Relaxed structures from a DFT study of these cases:
- an N dangling bond (backed by two Si) near the interface of nitrided SiO2 on Si(001)
- an N dangling bond (backed by two Si) with S in place of the N near the interface of nitrided SiO2 on Si(001)

They can include metastable forms and reference structures, such as a clean host or a free molecule. Learned potentials proposed many of the starting structures, and made any amorphous part.

A periodic cell (H4N8O79SSi169), relaxed in r2SCAN:
261
Lattice="12.1738 0 0 0 12.1738 0 0.1774 0.0424 29.7856" pbc="T T T"
O 0.75 5.751 0.149
O 4.842 9.802 0.196
Si 10.668 11.713 0.333
Si 1.588 0.261 0.356
O 7.172 2.668 0.355
Si 8.74 3.068 0.579
O 1.294 3.384 0.627
Si 4.035 5.356 0.573
Si 10.782 7.877 0.607
Si 6.357 10.273 0.617
Si 5.755 1.94 0.711
Si 8.497 6.982 0.735
Si 3.392 9.241 0.741
Si 0.077 6.327 1.572
Si 9.773 1.257 1.727
Si 1.41 2.189 1.74
Si 10.931 9.872 1.82
Si 8.612 4.968 1.918
Si 3.749 7.261 1.897
Si 7.342 8.598 1.945
Si 6.13 0.01 1.953
Si 4.849 3.668 1.966
Si 2.408 10.921 1.962
Si 11.636 1.833 3.093
Si 10.563 5.438 3.11
Si 1.833 6.739 3.143
Si 8.021 0.601 3.214
Si 6.739 4.328 3.233
Si 3.058 2.959 3.27
Si 5.545 7.888 3.272
Si 9.162 9.272 3.263
Si 0.588 10.298 3.252
Si 4.256 11.628 3.268
Si 0.03 0.022 4.532
Si 7.376 2.46 4.539
Si 11.053 3.636 4.528
Si 2.416 4.87 4.508
Si 9.859 7.321 4.465
Si 6.144 6.095 4.64
Si 1.247 8.501 4.593
Si 4.896 9.755 4.567
Si 3.706 1.223 4.679
Si 8.576 11.022 4.667
Si 9.205 3.067 5.895
Si 0.652 4.266 5.929
Si 4.26 5.474 5.901
Si 8.028 6.72 5.889
Si 11.602 7.913 5.934
Si 3.085 9.13 5.93
Si 6.719 10.373 5.943
Si 1.84 0.608 5.95
Si 5.569 1.85 5.952
Si 10.428 11.607 5.966
Si 6.138 0.016 7.312
Si 9.805 1.261 7.294
Si 1.264 2.456 7.297
Si 4.913 3.676 7.287
Si 8.601 4.898 7.27
Si 0.042 6.094 7.29
Si 3.688 7.298 7.284
Si 7.374 8.533 7.266
Si 11.018 9.749 7.295
Si 2.469 10.95 7.291
Si 7.982 0.622 8.642
Si 6.751 4.306 8.627
Si 5.535 7.91 8.623
Si 9.182 9.149 8.645
Si 4.298 11.575 8.644
Si 11.621 1.861 8.661
Si 3.092 3.061 8.654
Si 10.405 5.508 8.658
Si 1.868 6.703 8.657
Si 0.668 10.333 8.665
Si 3.684 1.225 9.995
Si 7.369 2.463 9.966
Si 11.033 3.698 10.01
Si 2.508 4.897 10.029
Si 6.151 6.118 10.023
Si 9.786 7.331 10.026
Si 1.259 8.511 10.042
Si 4.901 9.732 9.991
Si 8.578 10.968 10.005
Si 0.062 12.182 9.987
Si 5.531 1.849 11.299
Si 9.194 3.09 11.325
Si 6.73 10.344 11.334
Si 10.424 11.568 11.341
Si 1.871 0.601 11.369
Si 0.684 4.284 11.385
Si 4.328 5.54 11.407
Si 7.971 6.719 11.401
Si 11.599 7.93 11.41
Si 3.086 9.126 11.395
Si 9.841 1.26 12.626
Si 6.083 12.182 12.637
Si 1.314 2.442 12.716
Si 4.991 3.673 12.677
Si 8.59 4.871 12.745
Si 7.341 8.553 12.748
Si 12.22 6.093 12.757
Si 3.713 7.358 12.828
Si 10.999 9.777 12.766
Si 2.426 10.939 12.753
Si 7.961 0.661 13.854
Si 11.652 1.816 14.044
Si 3.195 3.053 14.014
Si 4.272 11.559 14.043
Si 6.774 4.251 14.111
Si 10.419 5.419 14.125
Si 1.832 6.735 14.145
Si 9.16 9.185 14.101
Si 5.567 7.981 14.198
Si 0.615 10.357 14.197
Si 8.53 11.135 15.309
Si 3.761 1.231 15.384
Si 7.412 2.361 15.36
Si 2.534 4.841 15.358
Si 9.792 7.292 15.374
Si 12.192 0.053 15.534
Si 11.048 3.572 15.491
Si 6.165 6.048 15.493
Si 1.188 8.525 15.597
Si 4.964 9.886 15.557
Si 5.759 1.287 16.629
Si 1.871 0.924 16.743
Si 9.37 2.416 16.67
Si 0.891 3.874 16.698
Si 4.175 5.821 16.726
Si 7.93 6.977 16.717
Si 6.623 11.23 16.702
Si 10.118 12.18 16.695
Si 3.192 8.893 16.809
Si 11.385 8.076 16.879
H 10.8 9.445 16.937
O 3.712 7.359 17.032
O 7.251 8.494 17.011
O 1.396 2.413 17.283
O 0.756 4.917 17.944
H 5.585 1.851 17.994
O 2.34 12.16 18.011
O 9.02 3.223 18.101
O 4.239 5.167 18.224
N 9.967 11.345 18.246
O 0.426 10.483 18.379
N 7.191 10.804 18.364
Si 7.047 9.1 18.52
N 3.017 9.493 18.451
Si 1.964 10.802 18.822
Si 8.415 6.684 19.006
O 5.576 8.723 19.035
Si 8.481 11.668 19.103
Si 11.202 7.468 19.229
Si 11.209 10.583 19.205
O 8.197 1.096 19.282
O 8.146 8.278 19.407
Si 8.382 2.698 19.5
Si 0.854 5.226 19.526
O 7.151 5.841 19.543
N 9.958 6.201 19.641
Si 4.078 8.741 19.616
Si 3.816 5.594 19.738
O 0.433 6.79 19.729
O 6.907 3.287 19.881
O 3.712 7.197 19.953
N 10.979 9.02 20.044
O 2.348 4.979 20.081
O 11.89 4.323 20.243
O 1.972 11.039 20.419
O 11.353 11.707 20.388
Si 6.551 4.731 20.542
O 8.771 11.169 20.624
Si 10.378 4.792 20.659
O 4.955 4.929 20.684
N 9.402 3.298 20.782
O 4.054 9.628 20.98
Si 10.107 11.684 21.428
Si 2.919 10.579 21.647
Si 10.746 9.012 21.78
O 7.347 4.984 21.934
O 9.87 0.911 22.107
O 10.525 5.361 22.188
O 9.438 8.177 22.227
Si 9.32 2.41 22.302
O 3.464 11.939 22.321
O 10.499 10.493 22.423
O 12.042 8.465 22.587
O 2.164 9.704 22.763
O 7.848 2.227 22.998
O 5.833 0.499 23.079
O 10.361 3.058 23.341
Si 7.055 5.643 23.38
Si 11.015 4.526 23.488
O 5.463 5.498 23.486
O 7.423 7.216 23.512
Si 4.297 0.326 23.573
O 0.449 4.434 23.567
Si 0.947 9.102 23.616
Si 8.725 8.176 23.692
Si 6.978 1.237 23.963
O 2.903 5.271 24.018
O 3.837 1.786 24.147
O 8.355 9.674 24.218
O 7.833 4.802 24.527
O 7.912 0.085 24.571
O 1.43 7.906 24.586
O 0.373 10.267 24.57
Si 1.573 4.648 24.7
Si 4.38 5.443 24.654
H 9.627 7.579 24.672
O 10.416 5.153 24.847
O 4.154 11.427 24.781
Si 8.726 10.985 25.107
O 10.283 11.432 25.061
O 6.174 2.012 25.172
Si 4.616 2.472 25.43
O 1.872 3.301 25.535
O 4.636 4.096 25.519
O 4.551 6.813 25.498
Si 9.046 4.726 25.603
Si 11.658 10.922 25.733
O 1.054 5.646 25.839
O 5.37 9.419 25.917
Si 0.892 7.222 25.951
O 9.229 3.242 26.218
O 11.502 7.47 26.236
Si 4.358 10.674 26.181
Si 5.282 7.885 26.473
O 0.329 12.085 26.468
O 2.981 10.002 26.739
O 8.39 10.653 26.655
O 8.762 5.71 26.828
O 6.766 7.393 26.804
N 3.752 2.038 26.887
O 11.272 9.907 26.926
Si 2.275 2.938 27.065
O 1.719 7.751 27.219
O 9.24 8.222 27.33
O 4.848 11.758 27.303
Si 10.839 8.425 27.35
O 10.765 1.48 27.522
Si 8.165 7.034 27.505
Si 9.436 2.371 27.565
S 7.741 1.137 27.716
O 1.118 2.046 27.724
Si 2.872 8.722 27.74
Si 12.23 0.849 27.763
O 4.31 7.954 27.77
O 2.331 4.25 28.043
Si 4.162 0.859 28.068
Si 8.404 11.356 28.108
O 11.396 8.108 28.82
O 2.86 0.361 28.908
O 9.531 3.358 28.858
O 9.821 11.3 28.904
O 7.318 10.554 28.993
O 5.139 1.559 29.14
O 7.934 6.765 29.069
H 5.134 5.601 29.209
N 0.179 0.096 29.339
O 2.545 9.141 29.252
Si 2.095 4.685 29.607

A periodic cell (H4N8O79SSi169), relaxed in HSE06:
261
Lattice="12.1738 0 0 0 12.1738 0 0.1774 0.0424 29.7856" pbc="T T T"
O 0.733 5.735 0.181
O 4.852 9.794 0.219
Si 10.67 11.727 0.344
Si 1.586 0.27 0.369
O 7.177 2.655 0.385
Si 8.74 3.066 0.599
Si 4.018 5.353 0.598
Si 10.777 7.88 0.63
Si 6.359 10.28 0.64
Si 5.755 1.935 0.723
O 1.287 3.374 0.654
Si 8.502 6.978 0.758
Si 3.398 9.239 0.751
Si 0.069 6.328 1.596
Si 9.774 1.26 1.749
Si 1.405 2.184 1.767
Si 10.927 9.881 1.83
Si 8.61 4.966 1.939
Si 3.743 7.261 1.915
Si 6.122 0.011 1.977
Si 4.848 3.664 1.977
Si 7.341 8.597 1.956
Si 2.406 10.92 1.967
Si 11.632 1.834 3.114
Si 10.561 5.439 3.125
Si 8.018 0.601 3.229
Si 6.735 4.327 3.246
Si 1.828 6.742 3.16
Si 3.059 2.958 3.285
Si 5.543 7.888 3.282
Si 9.16 9.275 3.271
Si 0.586 10.3 3.26
Si 4.247 11.628 3.283
Si 0.028 0.021 4.543
Si 7.374 2.461 4.55
Si 11.053 3.638 4.542
Si 2.416 4.871 4.517
Si 9.856 7.324 4.471
Si 6.141 6.095 4.649
Si 1.242 8.505 4.604
Si 4.892 9.754 4.575
Si 3.702 1.222 4.694
Si 8.573 11.021 4.678
Si 9.203 3.069 5.903
Si 0.652 4.267 5.938
Si 4.257 5.475 5.908
Si 8.027 6.721 5.893
Si 11.598 7.915 5.94
Si 3.083 9.13 5.936
Si 6.715 10.373 5.949
Si 1.836 0.608 5.96
Si 5.568 1.849 5.96
Si 10.426 11.606 5.973
Si 6.137 0.016 7.317
Si 9.804 1.262 7.297
Si 1.263 2.456 7.303
Si 4.911 3.677 7.291
Si 8.599 4.9 7.274
Si 12.215 6.096 7.294
Si 3.686 7.298 7.287
Si 7.371 8.533 7.268
Si 11.016 9.75 7.3
Si 2.468 10.949 7.296
Si 7.982 0.623 8.643
Si 6.749 4.306 8.628
Si 5.534 7.91 8.623
Si 9.179 9.149 8.646
Si 4.297 11.574 8.646
Si 11.619 1.861 8.664
Si 3.09 3.061 8.657
Si 10.404 5.509 8.658
Si 1.867 6.703 8.658
Si 0.667 10.332 8.666
Si 3.684 1.225 9.994
Si 7.369 2.463 9.964
Si 11.032 3.699 10.009
Si 2.506 4.897 10.029
Si 6.148 6.118 10.022
Si 9.783 7.331 10.023
Si 1.258 8.509 10.04
Si 4.899 9.731 9.988
Si 8.576 10.967 10.002
Si 0.062 12.181 9.983
Si 5.531 1.849 11.295
Si 9.193 3.092 11.32
Si 6.729 10.343 11.328
Si 10.423 11.566 11.333
Si 1.871 0.6 11.364
Si 0.682 4.285 11.382
Si 4.326 5.539 11.404
Si 7.969 6.718 11.397
Si 11.597 7.928 11.404
Si 3.085 9.124 11.389
Si 9.841 1.258 12.613
Si 6.083 12.18 12.629
Si 1.314 2.441 12.708
Si 4.991 3.673 12.67
Si 8.589 4.872 12.739
Si 7.339 8.553 12.738
Si 2.425 10.937 12.744
Si 12.216 6.093 12.752
Si 3.711 7.358 12.821
Si 10.999 9.776 12.755
Si 7.963 0.659 13.841
Si 11.65 1.814 14.028
Si 3.196 3.05 14.004
Si 4.272 11.555 14.031
Si 6.774 4.249 14.103
Si 10.415 5.42 14.12
Si 1.828 6.736 14.136
Si 9.16 9.183 14.087
Si 5.567 7.981 14.187
Si 0.614 10.354 14.185
Si 7.413 2.355 15.344
Si 2.53 4.84 15.342
Si 8.535 11.133 15.291
Si 3.76 1.225 15.369
Si 9.787 7.296 15.367
Si 12.193 0.053 15.515
Si 11.046 3.564 15.473
Si 6.164 6.051 15.478
Si 4.965 9.883 15.543
Si 1.185 8.526 15.588
Si 5.762 1.274 16.604
Si 1.869 0.919 16.728
Si 9.37 2.407 16.653
Si 0.888 3.866 16.679
Si 4.171 5.826 16.704
Si 7.923 6.983 16.708
Si 6.631 11.22 16.677
Si 10.121 12.18 16.675
Si 3.192 8.896 16.798
Si 11.378 8.091 16.867
H 10.799 9.463 16.916
O 3.71 7.362 17.005
O 7.232 8.49 17.005
O 1.394 2.407 17.258
O 0.748 4.905 17.923
H 5.587 1.835 17.969
O 2.33 12.155 17.994
O 9.027 3.214 18.083
O 4.233 5.173 18.2
N 9.974 11.352 18.227
N 7.201 10.806 18.338
N 3.018 9.494 18.44
O 0.428 10.471 18.377
Si 7.043 9.106 18.509
Si 1.964 10.802 18.814
Si 8.411 6.687 18.996
O 5.574 8.754 19.04
Si 8.486 11.675 19.077
Si 11.192 7.472 19.215
Si 11.206 10.58 19.191
O 8.2 1.1 19.259
O 8.137 8.277 19.392
Si 8.385 2.7 19.482
Si 0.847 5.227 19.5
O 7.16 5.835 19.537
N 9.956 6.206 19.629
Si 4.075 8.745 19.609
Si 3.814 5.596 19.713
O 0.424 6.789 19.696
O 6.91 3.287 19.862
O 3.722 7.197 19.93
N 10.968 9.021 20.032
O 2.343 4.99 20.053
O 11.886 4.327 20.22
O 1.983 11.048 20.408
O 11.356 11.704 20.37
Si 6.549 4.726 20.527
Si 10.379 4.794 20.645
O 8.775 11.18 20.597
O 4.952 4.924 20.653
N 9.396 3.306 20.768
O 4.035 9.614 20.981
Si 10.107 11.693 21.402
Si 2.912 10.577 21.644
Si 10.734 9.026 21.768
O 7.325 4.976 21.929
O 9.878 0.923 22.07
O 10.538 5.352 22.175
O 9.43 8.195 22.227
Si 9.319 2.412 22.287
O 3.466 11.929 22.325
O 10.484 10.507 22.403
O 12.03 8.49 22.578
O 2.146 9.716 22.761
O 7.856 2.209 22.994
O 5.826 0.501 23.075
O 10.36 3.057 23.325
Si 7.045 5.646 23.37
Si 11.013 4.521 23.481
O 5.452 5.515 23.479
O 7.424 7.214 23.495
Si 4.296 0.316 23.577
O 0.443 4.432 23.587
Si 0.926 9.123 23.614
Si 8.717 8.181 23.688
Si 6.974 1.231 23.959
O 2.899 5.284 24.028
O 3.829 1.766 24.161
O 8.343 9.667 24.239
O 7.82 4.806 24.519
O 7.894 0.075 24.574
O 1.39 7.926 24.592
O 0.357 10.29 24.565
Si 1.572 4.659 24.711
Si 4.38 5.445 24.652
H 9.621 7.579 24.662
O 10.396 5.152 24.828
O 4.165 11.414 24.781
Si 8.707 10.981 25.122
O 10.263 11.422 25.073
O 6.168 2.007 25.164
Si 4.613 2.468 25.429
O 4.639 4.09 25.498
O 4.567 6.802 25.509
O 1.882 3.321 25.552
Si 9.031 4.735 25.595
Si 11.64 10.922 25.74
O 1.058 5.663 25.843
O 5.359 9.414 25.937
Si 0.874 7.235 25.959
O 9.226 3.265 26.235
Si 4.354 10.674 26.189
O 11.485 7.453 26.263
Si 5.273 7.881 26.49
O 0.298 12.083 26.485
O 2.979 10.009 26.75
O 8.375 10.67 26.675
O 8.739 5.725 26.811
N 3.76 2.054 26.898
O 6.751 7.404 26.854
O 11.267 9.892 26.921
Si 2.279 2.946 27.077
O 1.697 7.779 27.22
O 9.23 8.224 27.342
O 4.83 11.768 27.304
Si 10.827 8.421 27.366
O 10.771 1.513 27.539
Si 8.159 7.035 27.522
Si 9.438 2.394 27.579
S 7.748 1.158 27.715
O 1.126 2.037 27.714
Si 2.862 8.73 27.746
Si 12.224 0.858 27.773
O 4.285 7.944 27.772
Si 4.162 0.871 28.078
O 2.321 4.242 28.073
Si 8.403 11.38 28.124
O 11.373 8.117 28.841
O 2.865 0.39 28.932
O 9.526 3.366 28.881
O 9.823 11.329 28.911
O 7.327 10.592 29.029
O 5.153 1.552 29.148
O 7.962 6.748 29.086
H 5.107 5.606 29.231
O 2.554 9.145 29.261
N 0.178 0.112 29.352
Si 2.079 4.676 29.634
